Relaxed structures from a DFT study of these cases:
- the reaction Hf(NMe2)4 → Hf(NMe2)3* + NMe2* (Hf(NMe2)4 = tetrakis(dimethylamido)hafnium) at a full inhibitor layer of aniline (bound by aniline + OH* → C6H6N* + H2O; 4.2 per nm²), less one molecule per cell, on Cu2O(100) with 5.6 bridging OH per nm² (a model of copper's native oxide)
- the reaction O-H* + Hf(NMe2)4 → O-Hf(NMe2)3* + HNMe2 (Hf(NMe2)4 = tetrakis(dimethylamido)hafnium) at a full inhibitor layer of aniline (bound by aniline + OH* → C6H6N* + H2O; 4.2 per nm²), less one molecule per cell, on Cu2O(100) with 5.6 bridging OH per nm² (a model of copper's native oxide)
- tetrakis(dimethylamido)hafnium adsorbed on a full inhibitor layer of aniline (bound by aniline + OH* → C6H6N* + H2O; 4.2 per nm²), less one molecule per cell, on Cu2O(100) with 5.6 bridging OH per nm² (a model of copper's native oxide)
- the reaction [C6H6N]* + Hf(NMe2)4 → NMe2* + [C6H6N]Hf(NMe2)3 (Hf(NMe2)4 = tetrakis(dimethylamido)hafnium) at a full inhibitor layer of aniline (bound by aniline + OH* → C6H6N* + H2O; 4.2 per nm²), less one molecule per cell, on Cu2O(100) with 5.6 bridging OH per nm² (a model of copper's native oxide)
- the reaction [C6H6N]* + Hf(NMe2)4 → NMe2* + [C6H6N]Hf(NMe2)3 (Hf(NMe2)4 = tetrakis(dimethylamido)hafnium) at a full inhibitor layer of aniline (bound by aniline + OH* → C6H6N* + H2O; 4.2 per nm²) on Cu2O(100) with 5.6 bridging OH per nm² (a model of copper's native oxide)
- tetrakis(dimethylamido)hafnium adsorbed on a full inhibitor layer of aniline (bound by aniline + OH* → C6H6N* + H2O; 4.2 per nm²) on Cu2O(100) with 5.6 bridging OH per nm² (a model of copper's native oxide)
- the reaction O-H* + Hf(NMe2)4 → O-Hf(NMe2)3* + HNMe2 (Hf(NMe2)4 = tetrakis(dimethylamido)hafnium) at a full inhibitor layer of aniline (bound by aniline + OH* → C6H6N* + H2O; 4.2 per nm²) on Cu2O(100) with 5.6 bridging OH per nm² (a model of copper's native oxide)
- the reaction Hf(NMe2)4 → Hf(NMe2)3* + NMe2* (Hf(NMe2)4 = tetrakis(dimethylamido)hafnium) at a full inhibitor layer of aniline (bound by aniline + OH* → C6H6N* + H2O; 4.2 per nm²) on Cu2O(100) with 5.6 bridging OH per nm² (a model of copper's native oxide)

They can include metastable forms and reference structures, such as a clean host or a free molecule. Learned potentials proposed many of the starting structures, and made any amorphous part.

A slab (C38Cu64H65HfN9O35), relaxed in r2SCAN+rVV10 with the first 56 atoms held:
212
Lattice="11.9648 0 0 0 11.9648 0 0 0 32.5" pbc="T T F"
H 2.984 0.804 6.008
H 8.967 0.816 6.012
H 5.975 3.802 6.002
H 11.955 3.81 6.005
H 2.991 6.791 6.003
H 8.97 6.787 6
H 5.982 9.79 6.003
H 11.963 9.783 6.015
O 5.976 2.989 6.521
O 11.957 2.994 6.521
O 2.989 5.976 6.522
O 8.971 5.975 6.521
O 5.98 8.975 6.521
O 11.962 8.967 6.53
O 2.984 11.954 6.526
O 8.966 11.963 6.525
Cu 1.565 0.014 7.71
Cu 4.402 0.014 7.711
Cu 7.549 0.019 7.711
Cu 10.384 0.017 7.71
Cu 1.411 3.013 7.706
Cu 4.558 3.011 7.706
Cu 7.394 3.013 7.707
Cu 10.54 3.014 7.707
Cu 1.57 6.001 7.707
Cu 4.406 5.999 7.708
Cu 7.552 5.999 7.706
Cu 10.388 6.001 7.708
Cu 1.416 8.988 7.714
Cu 4.563 8.997 7.707
Cu 7.397 8.995 7.708
Cu 10.542 8.988 7.713
O 5.975 0.001 8.656
O 2.984 2.989 8.651
O 8.967 2.991 8.653
O 5.98 5.982 8.652
O 11.962 5.983 8.652
O 2.992 8.972 8.655
O 8.968 8.971 8.656
O 11.957 11.963 8.655
Cu 2.983 1.487 9.713
Cu 5.978 1.505 9.71
Cu 8.969 1.488 9.714
Cu 11.959 1.503 9.708
Cu 2.985 4.491 9.708
Cu 5.98 4.481 9.716
Cu 8.97 4.493 9.71
Cu 11.96 4.482 9.714
Cu 2.989 7.469 9.715
Cu 5.978 7.486 9.708
Cu 8.969 7.469 9.718
Cu 11.961 7.485 9.71
Cu 2.986 10.476 9.71
Cu 5.977 10.463 9.717
Cu 8.969 10.476 9.71
Cu 11.958 10.46 9.715
O 6.005 2.989 10.794
O 11.94 2.99 10.779
O 3.088 5.979 10.821
O 8.919 5.98 10.812
O 0.039 8.972 10.787
O 5.994 8.973 10.78
O 3.076 11.958 10.781
O 8.787 11.96 10.766
Cu 1.488 0.043 11.71
Cu 10.342 0.035 11.721
Cu 1.509 3.12 11.775
Cu 4.495 3.097 11.822
Cu 10.462 5.985 11.834
Cu 1.577 8.853 11.802
Cu 7.501 8.908 11.816
Cu 10.49 8.944 11.836
Cu 4.547 0.16 11.882
Cu 7.371 0.152 11.933
Cu 7.476 3.061 11.891
Cu 10.458 3.081 11.859
Cu 1.553 5.996 11.866
Cu 4.532 8.842 11.873
Cu 4.581 5.879 11.952
Cu 7.481 5.898 11.985
O 11.889 0.08 12.679
O 2.991 3.236 12.858
O 8.975 3.157 12.937
O 0.009 6.026 12.898
O 3.04 8.735 12.93
O 8.98 8.888 12.892
O 5.937 0.309 13.082
O 6.031 5.764 13.133
Cu 2.974 1.543 13.561
Cu 0.08 10.469 13.616
Cu 3.137 10.459 13.577
Cu 9.079 1.499 13.724
Cu 0.073 1.592 13.726
Cu 9.09 10.512 13.744
Cu 0.052 7.659 13.792
Cu 6.063 10.575 13.803
Cu 0.178 4.459 13.871
Cu 9.235 7.346 13.884
Cu 6.113 7.489 13.85
Cu 3.147 4.672 14.014
Cu 9.11 4.652 14.008
Cu 3.356 7.225 13.963
Cu 6.245 1.751 14.215
Cu 6.248 4.299 14.295
O 2.946 0.024 14.598
O 9.265 0.017 14.81
H 1.581 2.921 14.823
H 1.576 9.121 14.798
N 0.557 2.949 14.926
N 0.555 9.137 14.851
N 6.461 9.056 14.854
H 7.485 9.099 14.868
H 2.107 11.935 15.077
N 9.576 6.027 15.187
N 3.636 5.935 15.326
H 10.592 5.967 15.278
H 4.636 5.747 15.431
H 8.633 0.157 15.542
O 6.358 2.988 15.584
H 4.708 1.304 15.806
H 9.735 2.195 15.83
H 6.977 6.196 15.889
H 1.3 7.056 15.942
H 4.073 8.433 15.889
H 10.106 8.947 16.025
C 6.036 9.225 16.202
C 0.215 9.473 16.182
C 0.327 2.833 16.338
H 0.38 0.68 16.383
H 2.616 2.199 16.439
H 3.96 3.356 16.422
H 4.187 11.315 16.431
H 8.577 3.338 16.507
C 9.041 6.274 16.476
H 0.202 4.931 16.601
C 3.083 6.085 16.618
C 4.767 8.835 16.622
C 9.19 2.459 16.75
C 7.671 6.376 16.708
C 10.89 9.317 16.682
H 2.229 10.043 16.656
N 4.526 1.378 16.81
C 1.861 6.728 16.814
H 7.901 10.085 16.817
C 3.553 2.475 16.919
C 0.337 1.592 16.975
C 1.219 9.942 17.039
C 0.199 3.978 17.11
C 6.913 9.772 17.142
C 4.007 0.06 17.23
N 8.377 1.35 17.245
H 9.927 11.891 17.214
H 2.933 0.114 17.416
H 10.976 6.41 17.367
H 9.924 2.764 17.494
C 9.913 6.483 17.544
Hf 6.569 2.202 17.566
H 4.761 5.186 17.615
C 3.795 5.665 17.748
C 9.19 0.354 17.9
H 3.331 2.709 17.961
C 7.203 6.73 17.963
C 4.408 8.921 17.96
C 10.629 9.581 18.02
H 6.14 6.847 18.119
C 1.384 6.974 18.093
H 4.522 11.681 18.114
H 0.46 7.521 18.222
H 3.427 8.585 18.266
H 8.564 11.517 18.28
C 0.282 1.521 18.36
H 9.628 9.421 18.397
C 0.954 10.194 18.374
C 0.114 3.908 18.494
C 6.55 9.859 18.477
H 9.755 0.777 18.743
H 9.147 4.131 18.733
H 0.3 0.552 18.838
N 7.071 3.733 18.841
C 9.441 6.834 18.797
C 5.303 9.414 18.901
C 11.635 10.007 18.879
C 3.301 5.892 19.024
C 8.079 6.98 19.01
H 1.761 10.519 19.023
C 0.174 2.675 19.128
H 0.009 4.817 19.071
C 2.097 6.559 19.208
H 7.252 10.254 19.201
N 5.903 1.153 19.3
H 3.79 1.341 19.373
H 5.04 3.814 19.39
C 8.377 3.891 19.463
H 10.149 7.007 19.602
C 6.028 4.091 19.773
H 7.935 1.022 19.881
H 3.873 5.572 19.884
H 5.029 9.463 19.948
H 11.419 10.193 19.924
C 4.635 1.025 19.982
H 8.698 2.996 20.019
H 6.014 5.175 19.961
H 7.697 7.273 19.981
H 0.115 2.609 20.208
H 8.36 4.718 20.178
H 1.725 6.762 20.206
C 6.933 0.902 20.289
H 4.433 11.951 20.304
H 6.141 3.589 20.746
H 6.863 11.84 20.688
H 4.618 1.638 20.898
H 6.851 1.573 21.16

A slab (C36Cu64H58HfN8O35), relaxed in r2SCAN+rVV10 with the first 56 atoms held:
202
Lattice="11.9648 0 0 0 11.9648 0 0 0 32.5" pbc="T T F"
H 2.984 0.804 6.008
H 8.967 0.816 6.012
H 5.975 3.802 6.002
H 11.955 3.81 6.005
H 2.991 6.791 6.003
H 8.97 6.787 6
H 5.982 9.79 6.003
H 11.963 9.783 6.015
O 5.976 2.989 6.521
O 11.957 2.994 6.521
O 2.989 5.976 6.522
O 8.971 5.975 6.521
O 5.98 8.975 6.521
O 11.962 8.967 6.53
O 2.984 11.954 6.526
O 8.966 11.963 6.525
Cu 1.565 0.014 7.71
Cu 4.402 0.014 7.711
Cu 7.549 0.019 7.711
Cu 10.384 0.017 7.71
Cu 1.411 3.013 7.706
Cu 4.558 3.011 7.706
Cu 7.394 3.013 7.707
Cu 10.54 3.014 7.707
Cu 1.57 6.001 7.707
Cu 4.406 5.999 7.708
Cu 7.552 5.999 7.706
Cu 10.388 6.001 7.708
Cu 1.416 8.988 7.714
Cu 4.563 8.997 7.707
Cu 7.397 8.995 7.708
Cu 10.542 8.988 7.713
O 5.975 0.001 8.656
O 2.984 2.989 8.651
O 8.967 2.991 8.653
O 5.98 5.982 8.652
O 11.962 5.983 8.652
O 2.992 8.972 8.655
O 8.968 8.971 8.656
O 11.957 11.963 8.655
Cu 2.983 1.487 9.713
Cu 5.978 1.505 9.71
Cu 8.969 1.488 9.714
Cu 11.959 1.503 9.708
Cu 2.985 4.491 9.708
Cu 5.98 4.481 9.716
Cu 8.97 4.493 9.71
Cu 11.96 4.482 9.714
Cu 2.989 7.469 9.715
Cu 5.978 7.486 9.708
Cu 8.969 7.469 9.718
Cu 11.961 7.485 9.71
Cu 2.986 10.476 9.71
Cu 5.977 10.463 9.717
Cu 8.969 10.476 9.71
Cu 11.958 10.46 9.715
O 5.968 2.993 10.797
O 11.95 2.991 10.785
O 2.979 5.974 10.811
O 9.028 5.979 10.804
O 0.013 8.971 10.79
O 5.995 8.974 10.786
O 3.092 11.958 10.781
O 8.837 11.96 10.765
Cu 10.39 0.026 11.723
Cu 1.543 0.022 11.762
Cu 1.5 3.021 11.822
Cu 1.533 8.881 11.824
Cu 7.498 8.922 11.84
Cu 4.579 0.075 11.863
Cu 7.418 0.096 11.923
Cu 4.491 3.051 11.891
Cu 7.442 3.066 11.893
Cu 10.458 3.064 11.859
Cu 1.513 5.974 11.945
Cu 4.509 5.952 11.855
Cu 7.529 5.979 11.878
Cu 10.523 5.974 11.897
Cu 4.511 8.86 11.861
Cu 10.487 8.935 11.871
O 11.929 0.061 12.693
O 2.967 3.059 12.926
O 8.959 3.125 12.921
O 6.018 5.976 12.928
O 3.01 8.749 12.921
O 8.977 8.865 12.925
O 0.016 6.011 13.038
O 5.979 0.204 13.051
Cu 3.175 1.411 13.733
Cu 9.135 1.457 13.686
Cu 3.273 10.393 13.703
Cu 0.081 10.485 13.686
Cu 0.15 1.549 13.759
Cu 6.115 7.597 13.844
Cu 9.098 10.494 13.768
Cu 6.047 4.42 13.938
Cu 3.29 7.22 13.938
Cu 9.219 7.323 13.921
Cu 0.058 7.688 13.859
Cu 6.088 10.519 13.889
Cu 5.945 1.787 14.022
Cu 0.205 4.406 13.955
Cu 3.113 4.593 13.957
Cu 9.161 4.633 13.962
O 9.284 0.005 14.824
O 3.456 11.87 14.773
N 0.543 9.171 14.937
H 1.566 9.187 14.885
N 0.566 2.883 15.003
H 1.593 2.867 14.995
N 6.484 9.044 14.996
H 7.507 9.081 15.031
N 9.545 5.982 15.208
O 5.964 3.17 15.273
N 3.568 5.892 15.252
H 10.556 5.959 15.349
H 4.564 5.702 15.377
H 8.595 0.168 15.503
H 2.862 11.85 15.533
H 6.913 5.974 15.745
H 9.546 2.181 15.815
H 1.303 7.118 15.901
H 4.009 8.525 15.913
H 10.107 8.848 16.092
H 0.01 0.58 16.28
H 8.316 3.309 16.347
C 6.029 9.111 16.338
C 0.19 9.458 16.274
C 0.182 2.721 16.379
H 3.254 2.666 16.367
C 2.977 5.953 16.536
C 8.927 6.101 16.477
C 7.539 6.094 16.628
C 8.886 2.413 16.661
C 4.718 8.792 16.694
H 2.482 1.125 16.809
H 0.257 4.807 16.774
C 1.804 6.673 16.755
C 10.87 9.229 16.766
H 2.178 10.105 16.783
C 11.942 1.455 16.926
N 7.995 1.309 17.02
C 3.182 1.902 17.15
Hf 6.213 2.295 17.056
H 7.945 9.718 17.075
C 0.085 3.831 17.208
C 1.17 9.94 17.155
C 6.927 9.457 17.35
N 4.48 1.37 17.465
H 9.519 2.718 17.497
H 4.501 4.769 17.494
H 10.792 6.271 17.51
H 9.354 11.727 17.548
C 3.596 5.353 17.638
C 9.716 6.263 17.617
C 6.968 6.288 17.876
C 8.57 0.391 17.987
H 2.697 2.361 18.026
H 5.892 6.341 17.97
C 1.301 6.848 18.037
C 4.341 8.753 18.029
H 3.924 11.363 17.967
C 10.594 9.424 18.114
H 0.414 7.448 18.185
C 11.698 1.316 18.284
H 3.329 8.463 18.283
C 4.408 0.28 18.407
H 7.791 11.7 18.375
H 9.603 9.196 18.486
C 0.892 10.123 18.498
C 11.791 3.694 18.565
H 11.547 0.328 18.693
C 6.544 9.424 18.681
H 5.407 11.928 18.721
H 9.022 0.931 18.827
N 6.403 3.136 18.938
H 8.482 3.549 18.922
C 3.094 5.534 18.919
C 9.141 6.451 18.864
C 7.762 6.48 19
C 5.252 9.056 19.034
C 11.583 9.852 18.993
C 11.629 2.43 19.113
C 1.951 6.295 19.131
H 11.725 4.577 19.188
H 1.677 10.474 19.16
H 3.844 0.561 19.311
H 4.368 2.989 19.482
H 7.269 9.667 19.452
C 7.663 3.371 19.617
H 9.784 6.588 19.728
H 3.609 5.089 19.758
C 5.349 3.137 19.933
H 7.301 6.655 19.965
H 11.362 9.982 20.046
H 1.575 6.458 20.134
H 4.954 9.01 20.075
H 11.428 2.308 20.171
H 7.933 2.519 20.262
H 7.605 4.254 20.264
H 5.335 4.086 20.491
H 5.502 2.341 20.681

A slab (C38Cu64H65HfN9O35), relaxed in r2SCAN+rVV10 with the first 56 atoms held:
212
Lattice="11.9648 0 0 0 11.9648 0 0 0 32.5" pbc="T T F"
H 2.984 0.804 6.008
H 8.967 0.816 6.012
H 5.975 3.802 6.002
H 11.955 3.81 6.005
H 2.991 6.791 6.003
H 8.97 6.787 6
H 5.982 9.79 6.003
H 11.963 9.783 6.015
O 5.976 2.989 6.521
O 11.957 2.994 6.521
O 2.989 5.976 6.522
O 8.971 5.975 6.521
O 5.98 8.975 6.521
O 11.962 8.967 6.53
O 2.984 11.954 6.526
O 8.966 11.963 6.525
Cu 1.565 0.014 7.71
Cu 4.402 0.014 7.711
Cu 7.549 0.019 7.711
Cu 10.384 0.017 7.71
Cu 1.411 3.013 7.706
Cu 4.558 3.011 7.706
Cu 7.394 3.013 7.707
Cu 10.54 3.014 7.707
Cu 1.57 6.001 7.707
Cu 4.406 5.999 7.708
Cu 7.552 5.999 7.706
Cu 10.388 6.001 7.708
Cu 1.416 8.988 7.714
Cu 4.563 8.997 7.707
Cu 7.397 8.995 7.708
Cu 10.542 8.988 7.713
O 5.975 0.001 8.656
O 2.984 2.989 8.651
O 8.967 2.991 8.653
O 5.98 5.982 8.652
O 11.962 5.983 8.652
O 2.992 8.972 8.655
O 8.968 8.971 8.656
O 11.957 11.963 8.655
Cu 2.983 1.487 9.713
Cu 5.978 1.505 9.71
Cu 8.969 1.488 9.714
Cu 11.959 1.503 9.708
Cu 2.985 4.491 9.708
Cu 5.98 4.481 9.716
Cu 8.97 4.493 9.71
Cu 11.96 4.482 9.714
Cu 2.989 7.469 9.715
Cu 5.978 7.486 9.708
Cu 8.969 7.469 9.718
Cu 11.961 7.485 9.71
Cu 2.986 10.476 9.71
Cu 5.977 10.463 9.717
Cu 8.969 10.476 9.71
Cu 11.958 10.46 9.715
O 3.009 -0.001 10.779
O 0.025 2.997 10.788
O 5.903 2.989 10.776
O 3.035 5.98 10.807
O 8.951 5.975 10.815
O 0.045 8.968 10.791
O 5.993 8.965 10.8
O 8.918 11.961 10.766
Cu 1.461 0.083 11.761
Cu 10.425 0.08 11.788
Cu 4.378 2.897 11.839
Cu 7.414 3.043 11.823
Cu 10.472 3.026 11.829
Cu 1.566 9.066 11.843
Cu 4.545 11.937 11.785
Cu 7.442 11.939 11.84
Cu 1.507 2.955 11.892
Cu 1.538 6.001 11.902
Cu 4.545 6.03 11.888
Cu 7.478 5.98 11.945
Cu 10.486 5.974 11.858
Cu 7.512 8.911 11.86
Cu 10.52 8.928 11.88
Cu 4.519 9.042 11.919
O 11.922 0.208 12.806
O 8.935 3.038 12.845
O 9.015 8.846 12.939
O 5.981 11.927 12.909
O 2.947 2.913 13.017
O 0.012 6.004 12.955
O 3.016 9.185 12.983
O 5.995 5.976 13.052
Cu 5.714 4.12 13.497
Cu 0.113 10.524 13.624
Cu 6.402 1.739 13.655
Cu 3.001 10.919 13.718
Cu 8.986 1.443 13.78
Cu 3.102 4.583 13.83
Cu 3.082 7.492 13.774
Cu 0.146 7.646 13.833
Cu 6.219 10.332 13.795
Cu 9.125 10.468 13.812
Cu 0.136 1.709 13.851
Cu 0.231 4.433 13.931
Cu 9.058 4.538 13.907
Cu 9.178 7.272 13.913
Cu 6.13 7.634 13.889
Cu 4.16 2.283 14.379
O 2.996 0.526 14.698
N 0.466 9.167 14.894
O 9.076 11.947 14.919
H 4.471 6.034 14.997
N 3.45 6.062 14.955
H 1.474 9.273 15.022
N 0.549 3.015 15.131
N 9.489 5.872 15.149
N 6.47 9.025 15.126
H 1.564 2.966 15.237
H 10.504 5.76 15.222
H 3.817 8.946 15.431
H 7.466 9.011 15.351
H 9.834 0.023 15.519
N 5.72 1.995 15.453
H 3.132 0.264 15.618
H 5.318 11.892 15.557
H 9.961 2.452 15.706
H 6.27 4.007 15.796
H 6.967 6.422 15.904
H 1.017 6.782 15.889
C 5.806 0.708 16.142
C 11.777 9.6 16.086
H 10.433 7.944 16.164
H 6.855 0.413 16.287
C 6.319 3.032 16.29
C 2.989 6.036 16.3
C 5.746 9.233 16.321
H 1.017 11.375 16.275
C 11.93 2.922 16.42
C 4.35 9.158 16.355
H 7.376 2.819 16.497
C 8.977 5.922 16.472
C 10.58 2.595 16.59
C 10.726 8.873 16.637
C 7.647 6.25 16.737
C 1.709 6.455 16.662
C 0.211 10.791 16.712
H 4.86 5.29 17.036
H 5.322 0.759 17.126
H 5.8 3.11 17.258
C 3.868 5.632 17.309
H 1.787 3.427 17.443
H 10.865 5.403 17.357
C 9.84 5.703 17.55
C 3.657 9.306 17.547
C 6.422 9.522 17.511
H 7.503 9.608 17.492
C 0.747 3.133 17.56
H 2.576 9.217 17.553
C 10.086 9.316 17.79
C 10.036 2.445 17.857
C 11.525 11.239 17.852
H 8.996 2.162 17.976
C 7.209 6.408 18.046
C 1.342 6.517 18.001
H 6.185 6.706 18.231
H 9.303 8.703 18.222
H 11.833 0.208 18.308
H 0.357 6.889 18.261
H 7.35 0.124 18.359
H 3.213 1.691 18.425
C 10.469 10.507 18.395
C 3.497 5.691 18.643
C 4.342 9.536 18.737
C 5.728 9.656 18.706
H 3.973 0.119 18.752
C 0.198 2.987 18.828
C 9.399 5.86 18.855
C 10.827 2.634 18.986
C 2.231 6.141 19.001
O 7.308 0.712 19.115
C 8.084 6.23 19.113
C 3.448 0.959 19.214
H 9.956 10.867 19.28
H 4.211 5.395 19.405
H 2.488 0.573 19.591
H 6.275 9.852 19.622
H 0.826 3.154 19.696
H 10.094 5.691 19.67
H 3.801 9.631 19.67
H 10.4 2.508 19.975
H 7.046 3.52 20.028
H 1.941 6.202 20.043
H 7.741 6.376 20.13
H 3.206 3.394 20.211
N 4.239 1.549 20.277
Hf 6.148 0.968 20.675
C 3.514 2.62 20.93
C 7.302 3.617 21.092
H 8.377 3.851 21.132
H 2.597 2.246 21.411
H 6.756 4.492 21.476
H 7.463 9.65 21.646
H 4.131 3.092 21.697
H 8.179 11.269 21.684
N 6.973 2.412 21.824
N 6.075 11.254 21.811
H 4.992 9.44 21.889
C 7.367 10.654 22.09
H 4.029 10.921 22.081
C 4.986 10.454 22.32
C 7.328 2.488 23.22
H 7.545 10.553 23.171
H 8.404 2.674 23.358
H 5.046 10.337 23.412
H 7.077 1.554 23.725
H 6.794 3.304 23.73

A slab (C38Cu64H65HfN9O35), relaxed in r2SCAN+rVV10 with the first 56 atoms held:
212
Lattice="11.9648 0 0 0 11.9648 0 0 0 32.5" pbc="T T F"
H 2.984 0.804 6.008
H 8.967 0.816 6.012
H 5.975 3.802 6.002
H 11.955 3.81 6.005
H 2.991 6.791 6.003
H 8.97 6.787 6
H 5.982 9.79 6.003
H 11.963 9.783 6.015
O 5.976 2.989 6.521
O 11.957 2.994 6.521
O 2.989 5.976 6.522
O 8.971 5.975 6.521
O 5.98 8.975 6.521
O 11.962 8.967 6.53
O 2.984 11.954 6.526
O 8.966 11.963 6.525
Cu 1.565 0.014 7.71
Cu 4.402 0.014 7.711
Cu 7.549 0.019 7.711
Cu 10.384 0.017 7.71
Cu 1.411 3.013 7.706
Cu 4.558 3.011 7.706
Cu 7.394 3.013 7.707
Cu 10.54 3.014 7.707
Cu 1.57 6.001 7.707
Cu 4.406 5.999 7.708
Cu 7.552 5.999 7.706
Cu 10.388 6.001 7.708
Cu 1.416 8.988 7.714
Cu 4.563 8.997 7.707
Cu 7.397 8.995 7.708
Cu 10.542 8.988 7.713
O 5.975 0.001 8.656
O 2.984 2.989 8.651
O 8.967 2.991 8.653
O 5.98 5.982 8.652
O 11.962 5.983 8.652
O 2.992 8.972 8.655
O 8.968 8.971 8.656
O 11.957 11.963 8.655
Cu 2.983 1.487 9.713
Cu 5.978 1.505 9.71
Cu 8.969 1.488 9.714
Cu 11.959 1.503 9.708
Cu 2.985 4.491 9.708
Cu 5.98 4.481 9.716
Cu 8.97 4.493 9.71
Cu 11.96 4.482 9.714
Cu 2.989 7.469 9.715
Cu 5.978 7.486 9.708
Cu 8.969 7.469 9.718
Cu 11.961 7.485 9.71
Cu 2.986 10.476 9.71
Cu 5.977 10.463 9.717
Cu 8.969 10.476 9.71
Cu 11.958 10.46 9.715
O 2.962 0.003 10.771
O 9.034 -0.001 10.752
O 5.878 2.986 10.781
O 11.909 2.997 10.803
O 3.041 5.982 10.805
O 8.975 5.973 10.807
O 0.07 8.969 10.793
O 6.003 8.962 10.801
Cu 4.53 11.861 11.71
Cu 1.436 0.065 11.789
Cu 10.488 0.071 11.84
Cu 4.315 2.95 11.774
Cu 10.507 5.957 11.848
Cu 7.534 8.884 11.843
Cu 7.553 11.848 11.787
Cu 1.464 2.979 11.859
Cu 7.332 2.981 11.905
Cu 10.386 2.985 11.864
Cu 1.55 6 11.901
Cu 7.505 5.974 11.933
Cu 4.556 6.066 11.882
Cu 10.55 8.924 11.882
Cu 1.583 9.047 11.861
Cu 4.524 8.989 11.916
O 6.03 11.663 12.735
O 11.947 0.191 12.908
O 8.857 2.943 12.919
O 9.036 8.835 12.926
O 2.914 2.978 12.982
O 0.027 5.999 12.953
O 6.025 5.992 13.03
O 3.037 9.134 13.006
Cu 5.597 4.18 13.47
Cu 0.116 10.487 13.693
Cu 3.075 10.877 13.689
Cu 8.943 1.327 13.823
Cu 3.084 4.633 13.832
Cu 9.187 10.427 13.845
Cu 0.129 1.755 13.859
Cu 0.226 4.437 13.944
Cu 9.185 4.49 13.875
Cu 9.234 7.264 13.893
Cu 3.133 7.48 13.853
Cu 0.172 7.624 13.856
Cu 6.195 7.598 13.939
Cu 6.241 10.223 13.856
Cu 6.193 0.917 14.089
Cu 4.237 2.359 14.274
O 3.106 0.55 14.533
H 2.192 0.876 14.511
N 0.544 9.12 14.928
N 3.48 6.051 15.026
H 1.56 9.226 14.971
O 9.134 11.865 15
N 0.602 3.035 15.149
H 7.104 3.559 15.098
N 9.611 5.855 15.092
H 4.499 5.988 15.067
H 1.62 3.059 15.237
H 10.631 5.804 15.161
N 6.562 8.965 15.196
H 7.566 8.958 15.375
N 5.69 2.024 15.498
H 3.91 8.995 15.606
H 9.926 11.946 15.55
H 10.034 2.419 15.75
C 6.664 3.018 15.948
H 7.063 6.228 15.864
H 1.098 6.873 16.013
H 10.403 8.078 16.215
C 0.011 9.53 16.183
H 4.443 0.57 16.406
C 0.053 2.858 16.447
C 9.103 5.849 16.418
C 3.016 5.974 16.367
C 5.89 9.098 16.431
H 1.483 11.083 16.44
H 7.484 2.535 16.498
C 4.495 9.073 16.521
C 10.679 2.499 16.624
H 6.21 3.75 16.624
C 5.167 1.332 16.692
C 7.756 6.082 16.691
C 10.863 8.906 16.743
C 1.766 6.452 16.76
C 0.618 10.588 16.877
H 4.834 5.066 17.043
H 5.989 0.875 17.252
H 11.026 5.431 17.28
C 3.867 5.452 17.346
H 4.677 2.057 17.357
H 1.902 3.307 17.453
C 9.985 5.656 17.486
H 7.712 9.264 17.543
C 0.867 2.996 17.575
C 6.63 9.234 17.608
H 2.785 9.066 17.805
C 3.866 9.112 17.756
C 10.176 2.239 17.89
H 9.146 1.921 18.013
C 7.315 6.17 18.006
C 10.378 9.316 17.982
C 1.406 6.455 18.103
C 0.117 11.005 18.1
H 6.273 6.394 18.203
H 7.654 11.601 18.246
H 0.449 6.876 18.389
H 9.548 8.779 18.428
H 0.586 11.839 18.61
C 3.503 5.45 18.684
C 10.975 10.372 18.66
C 0.354 2.752 18.843
C 9.541 5.75 18.795
C 5.998 9.269 18.844
O 7.557 0.325 18.906
C 4.613 9.189 18.929
H 3.236 1.304 19.02
C 10.996 2.358 19.009
H 4.186 11.774 18.992
C 2.269 5.959 19.074
C 8.203 6.02 19.065
H 4.196 5.059 19.422
H 10.249 5.607 19.603
H 10.584 10.7 19.615
C 3.726 0.548 19.653
H 1.005 2.864 19.704
H 6.595 9.345 19.745
H 7.265 3.198 19.922
H 4.117 9.198 19.892
H 10.601 2.14 19.995
H 1.986 5.973 20.119
H 7.854 6.113 20.086
H 2.93 0.035 20.216
N 4.706 1.146 20.539
Hf 6.659 0.571 20.633
H 3.676 2.989 20.68
H 8.788 3.568 20.723
C 7.746 3.272 20.908
C 4.111 2.208 21.325
H 7.253 4.099 21.444
H 8.205 9.331 21.434
H 8.849 10.98 21.396
N 7.644 2.025 21.636
N 6.784 10.877 21.788
C 8.122 10.329 21.897
H 3.296 1.831 21.962
H 4.856 2.675 21.972
H 5.772 9.032 22.005
H 4.804 10.486 22.327
C 5.797 10.047 22.436
H 9.379 2.294 22.814
C 8.305 2.069 22.916
H 8.441 10.232 22.945
H 8.207 1.109 23.427
H 6.005 9.933 23.51
H 7.876 2.844 23.569
